Relaxed structures: Fd-3m YRh2(100) on Ibam Ti6Ge5(010)

3 cells of YRh2(100) on 2 of Ti6Ge5(010), with [011] along [001]; the film is strained by −0.2% and −1.7% in the plane and +1.3% along its normal. The learned potential PET-MAD placed the film on the substrate, for up to three pairs of terminations. DFT then relaxed up to 6 Å on each side of the interface, with the rest of the substrate held and the rest of the film rigid, and the same atoms of each slab alone.

The interface (40 Ge, 42 Rh, 48 Ti and 21 Y atoms), relaxed in r2SCAN+rVV10:
151
Lattice="5.2019 0 0 0 15.8319 0 0 0 43.2" pbc="T T F"
Ge 3.905 0.007 7.132
Ge 1.305 7.912 7.132
Ge 3.905 7.923 7.132
Ge 1.305 15.828 7.132
Ti 2.598 2.16 7.75
Ti 5.198 5.759 7.748
Ti 2.598 10.076 7.75
Ti 5.198 13.675 7.748
Ge 5.2 3.044 7.8
Ge 2.603 4.876 7.803
Ge 5.2 10.96 7.8
Ge 2.603 12.792 7.803
Ti 0.001 0.971 9.363
Ti 2.604 6.945 9.364
Ti 0.001 8.886 9.363
Ti 2.604 14.861 9.364
Ti 1.301 3.961 9.927
Ti 3.902 3.955 9.93
Ti 1.301 11.877 9.927
Ti 3.902 11.871 9.93
Ge 2.599 1.6 10.287
Ge 0 6.315 10.286
Ge 2.599 9.516 10.287
Ge 0 14.231 10.286
Ge 0.003 2.409 11.655
Ge 2.602 5.505 11.656
Ge 0.003 10.325 11.655
Ge 2.602 13.421 11.656
Ti 1.3 0 11.947
Ti 3.901 0 11.947
Ti 1.3 7.916 11.947
Ti 3.901 7.916 11.947
Ti 2.601 3.061 12.783
Ti 0 4.855 12.783
Ti 2.601 10.977 12.783
Ti 0 12.771 12.783
Ge 2.601 0.768 14.03
Ge 0 7.148 14.03
Ge 2.601 8.684 14.03
Ge 0 15.064 14.03
Ti 0 1.917 14.113
Ti 2.601 5.999 14.113
Ti 0 9.833 14.113
Ti 2.601 13.915 14.113
Ge 1.3 3.958 15.171
Ge 3.901 3.958 15.171
Ge 1.3 11.874 15.171
Ge 3.901 11.874 15.171
Ti 2.601 1.917 16.229
Ti 0 5.999 16.229
Ti 2.601 9.833 16.229
Ti 0 13.915 16.229
Ge 0 0.768 16.312
Ge 2.601 7.148 16.312
Ge 0 8.684 16.312
Ge 2.601 15.064 16.312
Ti 5.195 3.062 17.54
Ti 2.585 4.876 17.58
Ti 0.023 10.942 17.601
Ti 2.608 12.783 17.59
Ti 1.296 7.923 18.417
Ti 3.904 7.92 18.42
Ti 1.306 15.807 18.382
Ti 3.898 15.801 18.353
Ge 2.593 2.394 18.686
Ge 5.18 5.521 18.719
Ge 2.633 10.311 18.736
Ge 0 13.412 18.703
Ge 5.168 1.628 19.905
Ge 2.62 14.193 20.047
Ge 2.576 6.336 20.088
Ge 0.01 9.489 20.13
Ti 1.269 3.933 20.389
Ti 3.873 3.949 20.424
Ti 1.326 11.871 20.405
Ti 3.942 11.873 20.488
Ti 2.555 0.816 20.959
Ti 0.005 15.002 20.986
Ti 5.184 6.972 21.114
Ti 2.596 8.831 21.139
Ti 5.098 1.999 22.391
Ge 2.504 2.836 22.431
Ti 2.558 5.529 22.497
Ge 0.135 12.967 22.508
Ge 0.029 4.807 22.584
Ti 5.179 10.195 22.618
Ge 2.491 11.032 22.566
Ti 2.847 14.065 22.676
Rh 0.864 15.562 23.318
Rh 3.434 0.595 23.539
Rh 3.598 9.031 23.835
Rh 3.947 6.447 24.034
Rh 3.918 3.58 24.245
Rh 3.881 11.957 24.254
Y 1.198 7.702 24.603
Y 1.266 2.383 25.031
Y 1.22 12.852 25.121
Rh 2.427 15.461 25.801
Rh 4.987 15.587 25.81
Rh 0.007 5.075 25.928
Rh 2.545 5.095 25.948
Rh 2.491 10.248 25.889
Rh 5.135 10.2 25.859
Y 3.807 7.66 26.789
Y 3.841 2.314 26.867
Y 3.785 12.942 26.944
Rh 1.196 1.002 27.735
Rh 1.234 3.676 27.782
Rh 1.207 6.314 27.838
Rh 1.209 8.918 27.776
Rh 1.173 11.549 27.795
Rh 1.14 14.233 27.787
Y 3.812 5.004 28.683
Y 3.795 10.237 28.7
Y 3.772 15.558 28.742
Rh 2.493 2.343 29.666
Rh 5.094 2.344 29.666
Rh 2.493 7.62 29.666
Rh 5.094 7.621 29.666
Rh 2.493 12.897 29.666
Rh 5.094 12.898 29.666
Y 1.192 4.982 30.621
Y 1.192 10.259 30.621
Y 1.192 15.536 30.621
Rh 3.795 1.011 31.575
Rh 3.792 3.67 31.575
Rh 3.795 6.288 31.575
Rh 3.792 8.947 31.575
Rh 3.795 11.566 31.575
Rh 3.792 14.225 31.575
Y 1.191 2.344 32.457
Y 1.191 7.622 32.457
Y 1.191 12.899 32.457
Rh 2.478 4.981 33.504
Rh 5.095 4.976 33.515
Rh 2.478 10.259 33.504
Rh 5.095 10.254 33.515
Rh 2.478 15.536 33.504
Rh 5.095 15.531 33.515
Y 3.789 2.336 34.247
Y 3.789 7.613 34.247
Y 3.789 12.891 34.247
Rh 1.193 1.086 35.32
Rh 1.196 3.59 35.317
Rh 1.193 6.363 35.32
Rh 1.196 8.867 35.317
Rh 1.193 11.64 35.32
Rh 1.196 14.144 35.317
Y 3.797 4.974 36.129
Y 3.797 10.251 36.129
Y 3.797 15.529 36.129

The strained slab of Fd-3m YRh2(100) alone (42 Rh and 21 Y atoms), relaxed in r2SCAN+rVV10:
63
Lattice="5.2019 0 0 0 15.8319 0 0 0 25.6" pbc="T T F"
Rh 3.782 1.006 6.824
Rh 3.782 3.614 6.826
Rh 3.782 6.283 6.824
Rh 3.782 8.891 6.826
Rh 3.782 11.56 6.824
Rh 3.782 14.169 6.826
Y 1.181 2.31 7.386
Y 1.181 7.588 7.386
Y 1.181 12.865 7.386
Rh 2.463 4.95 8.6
Rh 5.101 4.949 8.6
Rh 2.463 10.227 8.6
Rh 5.101 10.227 8.6
Rh 2.463 15.504 8.6
Rh 5.101 15.504 8.6
Y 3.782 2.311 9.412
Y 3.782 7.588 9.412
Y 3.782 12.866 9.412
Rh 1.181 1.032 10.411
Rh 1.181 3.589 10.411
Rh 1.181 6.309 10.411
Rh 1.181 8.867 10.411
Rh 1.181 11.587 10.411
Rh 1.181 14.144 10.411
Y 3.782 4.95 11.323
Y 3.782 10.227 11.323
Y 3.782 15.504 11.323
Rh 2.481 2.311 12.326
Rh 5.082 2.312 12.326
Rh 2.481 7.588 12.326
Rh 5.082 7.589 12.326
Rh 2.481 12.866 12.326
Rh 5.082 12.867 12.326
Y 1.181 4.95 13.281
Y 1.181 10.227 13.281
Y 1.181 15.505 13.281
Rh 3.784 0.979 14.236
Rh 3.781 3.638 14.235
Rh 3.784 6.257 14.236
Rh 3.781 8.916 14.235
Rh 3.784 11.534 14.236
Rh 3.781 14.193 14.235
Y 1.179 2.313 15.118
Y 1.179 7.59 15.118
Y 1.179 12.867 15.118
Rh 2.467 4.95 16.164
Rh 5.083 4.945 16.176
Rh 2.467 10.227 16.164
Rh 5.083 10.222 16.176
Rh 2.467 15.504 16.164
Rh 5.083 15.499 16.176
Y 3.778 2.304 16.908
Y 3.778 7.582 16.908
Y 3.778 12.859 16.908
Rh 1.181 1.054 17.981
Rh 1.185 3.558 17.977
Rh 1.181 6.331 17.981
Rh 1.185 8.835 17.977
Rh 1.181 11.608 17.981
Rh 1.185 14.113 17.977
Y 3.786 4.942 18.789
Y 3.786 10.22 18.789
Y 3.786 15.497 18.789

The interface (40 Ge, 42 Rh, 48 Ti and 21 Y atoms), relaxed in r2SCAN+rVV10:
151
Lattice="5.2019 0 0 0 15.8319 0 0 0 43.2" pbc="T T F"
Ge 0.005 2.789 7.073
Ge 2.602 5.13 7.067
Ge 0.005 10.705 7.073
Ge 2.602 13.046 7.067
Ti 2.605 2.583 7.194
Ti 0 5.338 7.199
Ti 2.605 10.499 7.194
Ti 0 13.254 7.199
Ti 0 0.961 8.823
Ti 2.6 6.952 8.819
Ti 0 8.877 8.823
Ti 2.6 14.868 8.819
Ti 1.301 3.962 9.293
Ti 3.902 3.958 9.295
Ti 1.301 11.878 9.293
Ti 3.902 11.874 9.295
Ge 2.601 1.569 9.564
Ge 5.201 6.345 9.568
Ge 2.601 9.486 9.564
Ge 5.201 14.261 9.568
Ge 0.002 2.418 11.03
Ge 2.601 5.497 11.031
Ge 0.002 10.334 11.03
Ge 2.601 13.413 11.031
Ti 1.299 0.001 11.294
Ti 3.901 0 11.294
Ti 1.299 7.917 11.294
Ti 3.901 7.916 11.294
Ti 2.601 3.061 12.14
Ti 0 4.855 12.14
Ti 2.601 10.977 12.14
Ti 0 12.771 12.14
Ge 2.601 0.768 13.387
Ge 0 7.148 13.387
Ge 2.601 8.684 13.387
Ge 0 15.064 13.387
Ti 0 1.917 13.47
Ti 2.601 5.999 13.47
Ti 0 9.833 13.47
Ti 2.601 13.915 13.47
Ge 1.3 3.958 14.528
Ge 3.901 3.958 14.528
Ge 1.3 11.874 14.528
Ge 3.901 11.874 14.528
Ti 2.601 1.917 15.587
Ti 0 5.999 15.587
Ti 2.601 9.833 15.587
Ti 0 13.915 15.587
Ge 0 0.768 15.669
Ge 2.601 7.148 15.669
Ge 0 8.684 15.669
Ge 2.601 15.064 15.669
Ti 0 3.061 16.916
Ti 2.601 4.855 16.916
Ti 0 10.977 16.916
Ti 2.601 12.771 16.916
Ti 3.899 0.005 17.748
Ti 1.3 0.011 17.752
Ti 1.297 7.917 17.77
Ti 3.891 7.91 17.768
Ge 2.599 2.419 18.053
Ge 0.009 5.501 18.054
Ge 2.6 10.345 18.055
Ge 0.011 13.428 18.07
Ge 5.188 1.617 19.38
Ge 5.185 9.548 19.38
Ge 2.595 14.235 19.373
Ge 2.582 6.32 19.457
Ti 1.312 3.958 19.804
Ti 3.904 3.973 19.775
Ti 1.321 11.879 19.824
Ti 3.908 11.897 19.803
Ti 2.562 0.962 20.321
Ti 5.161 6.942 20.336
Ti 2.562 8.97 20.346
Ti 5.189 14.898 20.38
Ti 2.65 13.658 21.842
Ti 0.042 2.14 21.943
Ge 2.686 3.044 21.913
Ge 0.026 4.792 21.873
Ti 5.189 10.094 21.949
Ge 0.046 12.75 21.929
Ge 2.641 11.035 22.024
Ti 2.627 5.649 22.083
Ge 1.196 7.852 22.448
Ge 3.749 7.949 22.415
Ge 3.735 0.059 22.478
Ge 1.256 15.745 22.667
Rh 4.918 6.253 23.825
Rh 4.54 3.652 23.924
Rh 4.876 14.208 23.891
Rh 4.463 11.464 23.951
Rh 4.903 1.01 24.327
Rh 4.948 8.935 24.289
Y 2.155 2.362 24.756
Y 2.055 12.733 24.777
Y 2.297 7.642 25.048
Rh 0.881 4.921 25.824
Rh 3.459 5.071 25.894
Rh 3.446 10.236 26.017
Rh 0.872 10.4 25.993
Rh 0.933 15.376 26.001
Rh 3.457 15.406 25.958
Y 4.771 2.369 26.832
Y 4.719 12.897 26.829
Y 4.826 7.57 26.902
Rh 2.188 1.02 27.789
Rh 2.179 3.642 27.766
Rh 2.138 6.281 27.81
Rh 2.132 8.938 27.852
Rh 2.18 11.577 27.888
Rh 2.169 14.203 27.903
Y 4.77 4.949 28.72
Y 4.766 10.259 28.741
Y 4.771 15.534 28.703
Rh 0.865 2.326 29.712
Rh 3.466 2.325 29.712
Rh 0.865 7.603 29.712
Rh 3.466 7.603 29.712
Rh 0.865 12.881 29.712
Rh 3.466 12.88 29.712
Y 2.165 4.964 30.667
Y 2.165 10.242 30.667
Y 2.165 15.519 30.667
Rh 4.768 0.994 31.621
Rh 4.765 3.653 31.621
Rh 4.768 6.271 31.621
Rh 4.765 8.93 31.621
Rh 4.768 11.548 31.621
Rh 4.765 14.207 31.621
Y 2.164 2.327 32.503
Y 2.164 7.604 32.503
Y 2.164 12.881 32.503
Rh 3.451 4.964 33.55
Rh 3.451 10.241 33.55
Rh 3.451 15.519 33.55
Rh 0.866 4.959 33.561
Rh 0.866 10.236 33.561
Rh 0.866 15.514 33.561
Y 4.762 2.319 34.293
Y 4.762 7.596 34.293
Y 4.762 12.873 34.293
Rh 2.166 1.068 35.366
Rh 2.169 3.572 35.363
Rh 2.166 6.345 35.366
Rh 2.169 8.85 35.363
Rh 2.166 11.623 35.366
Rh 2.169 14.127 35.363
Y 4.77 4.957 36.175
Y 4.77 10.234 36.175
Y 4.77 15.511 36.175

The interface (40 Ge, 42 Rh, 48 Ti and 21 Y atoms), relaxed in r2SCAN+rVV10:
151
Lattice="5.2019 0 0 0 15.8319 0 0 0 43.2" pbc="T T F"
Ge 3.905 0.007 7.052
Ge 1.305 7.912 7.052
Ge 3.905 7.923 7.052
Ge 1.305 15.828 7.052
Ti 2.598 2.16 7.669
Ge 5.2 3.044 7.72
Ge 2.603 4.876 7.723
Ti 5.198 5.759 7.668
Ti 2.598 10.076 7.669
Ge 5.2 10.96 7.72
Ge 2.603 12.792 7.723
Ti 5.198 13.675 7.668
Ti 0.001 0.971 9.283
Ti 2.604 6.945 9.283
Ti 0.001 8.886 9.283
Ti 2.604 14.861 9.283
Ti 1.301 3.961 9.846
Ti 3.902 3.955 9.85
Ti 1.301 11.877 9.846
Ti 3.902 11.871 9.85
Ge 2.599 1.6 10.206
Ge 0 6.315 10.206
Ge 2.599 9.516 10.206
Ge 0 14.231 10.206
Ge 0.003 2.409 11.575
Ge 2.602 5.505 11.576
Ge 0.003 10.325 11.575
Ge 2.602 13.421 11.576
Ti 1.3 0 11.866
Ti 3.901 0 11.866
Ti 1.3 7.916 11.866
Ti 3.901 7.916 11.866
Ti 2.601 3.061 12.702
Ti 0 4.855 12.702
Ti 2.601 10.977 12.702
Ti 0 12.771 12.702
Ge 2.601 0.768 13.95
Ge 0 7.148 13.95
Ge 2.601 8.684 13.95
Ge 0 15.064 13.95
Ti 0 1.917 14.032
Ti 2.601 5.999 14.032
Ti 0 9.833 14.032
Ti 2.601 13.915 14.032
Ge 1.3 3.958 15.09
Ge 3.901 3.958 15.09
Ge 1.3 11.874 15.09
Ge 3.901 11.874 15.09
Ti 2.601 1.917 16.149
Ti 0 5.999 16.149
Ti 2.601 9.833 16.149
Ti 0 13.915 16.149
Ge 0 0.768 16.231
Ge 2.601 7.148 16.231
Ge 0 8.684 16.231
Ge 2.601 15.064 16.231
Ti 0.029 3.026 17.515
Ti 2.594 4.887 17.512
Ti 0.039 10.931 17.517
Ti 2.609 12.761 17.469
Ti 1.298 0.014 18.32
Ti 3.92 7.849 18.345
Ti 1.324 7.855 18.329
Ti 3.911 15.829 18.306
Ge 2.661 2.454 18.637
Ge 2.665 10.257 18.594
Ge 5.19 13.42 18.595
Ge 5.196 5.439 18.653
Ge 2.627 14.149 19.889
Ge 0.047 9.466 20.027
Ge 5.168 1.588 20.055
Ge 2.626 6.277 20.144
Ti 1.336 11.822 20.165
Ti 3.937 11.815 20.327
Ti 1.347 3.914 20.407
Ti 3.956 3.943 20.654
Ti 2.554 0.847 20.796
Ti 0.018 6.931 20.912
Ti 2.678 8.834 20.919
Ti 5.192 14.879 20.877
Ge 2.427 10.999 22.302
Ge 0.258 12.7 22.281
Ti 2.556 13.772 22.45
Ge 2.443 2.687 22.558
Ti 5.081 1.904 22.737
Ge 0.501 4.694 22.722
Ti 0.349 9.602 22.689
Ti 1.98 6.956 23.054
Rh 2.643 0.244 23.169
Rh 4.469 7.015 23.237
Rh 3.922 11.956 23.831
Y 4.733 14.701 24.346
Y 3.465 4.399 24.457
Y 3.317 9.439 24.555
Rh 0.94 2.972 24.805
Rh 0.892 8.311 24.996
Rh 1.835 13.476 24.983
Rh 0.953 5.647 25.09
Rh 0.999 10.975 25.157
Rh 1.344 0.451 25.378
Y 3.803 1.556 26.091
Y 3.675 6.872 26.291
Y 3.846 12.146 26.457
Rh 4.963 4.112 27.009
Rh 2.332 4.265 27.092
Rh 2.334 9.473 27.147
Rh 4.974 9.516 27.118
Rh 2.675 14.783 27.089
Rh 0.082 14.715 27.184
Y 1.207 1.579 28.067
Y 1.09 6.843 28.077
Y 1.228 12.131 28.16
Rh 3.835 0.255 28.989
Rh 3.745 2.879 28.971
Rh 3.763 5.504 28.966
Rh 3.738 8.149 29.007
Rh 3.747 10.768 29.052
Rh 3.814 13.47 29.072
Y 1.17 4.189 29.947
Y 1.17 9.467 29.947
Y 1.17 14.744 29.947
Rh 2.47 1.551 30.9
Rh 5.071 1.55 30.9
Rh 2.47 6.828 30.9
Rh 5.071 6.828 30.9
Rh 2.47 12.106 30.9
Rh 5.071 12.105 30.9
Y 3.77 4.237 31.865
Y 3.77 9.515 31.865
Y 3.77 14.792 31.865
Rh 1.171 0.239 32.839
Rh 1.171 2.862 32.817
Rh 1.171 5.516 32.839
Rh 1.171 8.14 32.817
Rh 1.171 10.794 32.839
Rh 1.171 13.417 32.817
Y 3.772 1.641 33.683
Y 3.772 6.918 33.683
Y 3.772 12.195 33.683
Rh 2.492 4.22 34.654
Rh 5.057 4.221 34.657
Rh 2.492 9.497 34.654
Rh 5.057 9.498 34.657
Rh 2.492 14.774 34.654
Rh 5.057 14.775 34.657
Y 1.171 1.627 35.659
Y 1.171 6.905 35.659
Y 1.171 12.182 35.659
Rh 3.776 0.639 36.18
Rh 3.776 5.917 36.18
Rh 3.776 11.194 36.18

The strained slab of Fd-3m YRh2(100) alone (42 Rh and 21 Y atoms), relaxed in r2SCAN+rVV10:
63
Lattice="5.2019 0 0 0 15.8319 0 0 0 25.6" pbc="T T F"
Rh 2.99 1.324 6.591
Rh 4.793 6.624 6.589
Rh 4.792 11.856 6.589
Y 3.885 3.973 7.105
Y 3.787 9.245 7.088
Y 3.892 14.518 7.104
Rh 1.301 0.037 8.131
Rh 1.297 2.623 8.123
Rh 1.278 5.32 8.132
Rh 1.266 7.904 8.128
Rh 1.264 10.589 8.136
Rh 1.279 13.173 8.124
Y 3.994 1.33 9.038
Y 3.797 6.612 9.04
Y 3.796 11.881 9.039
Rh 2.605 3.946 9.942
Rh 5.182 3.985 9.945
Rh 2.613 9.242 9.95
Rh 2.603 14.537 9.944
Rh 5.181 14.5 9.944
Rh 5.19 9.242 9.952
Y 1.342 1.327 10.9
Y 1.249 6.604 10.903
Y 1.25 11.882 10.903
Rh 3.919 0.015 11.851
Rh 3.919 2.651 11.866
Rh 3.868 5.292 11.851
Rh 3.894 7.928 11.87
Rh 3.895 10.569 11.855
Rh 3.869 13.206 11.867
Y 1.292 3.962 12.79
Y 1.292 9.24 12.79
Y 1.292 14.517 12.79
Rh 2.592 1.324 13.743
Rh 5.193 1.323 13.743
Rh 2.592 6.601 13.743
Rh 5.193 6.601 13.743
Rh 2.592 11.879 13.743
Rh 5.193 11.878 13.743
Y 3.892 4.01 14.709
Y 3.892 9.288 14.709
Y 3.892 14.565 14.709
Rh 1.293 0.012 15.682
Rh 1.293 2.635 15.66
Rh 1.293 5.29 15.682
Rh 1.293 7.913 15.66
Rh 1.293 10.567 15.682
Rh 1.293 13.19 15.66
Y 3.894 1.413 16.526
Y 3.894 6.691 16.526
Y 3.894 11.968 16.526
Rh 2.614 3.993 17.498
Rh 5.179 3.994 17.501
Rh 2.614 9.27 17.498
Rh 5.179 9.271 17.501
Rh 2.614 14.547 17.498
Rh 5.179 14.548 17.501
Y 1.293 1.4 18.502
Y 1.293 6.678 18.502
Y 1.293 11.955 18.502
Rh 3.898 0.412 19.023
Rh 3.898 5.69 19.023
Rh 3.898 10.967 19.023
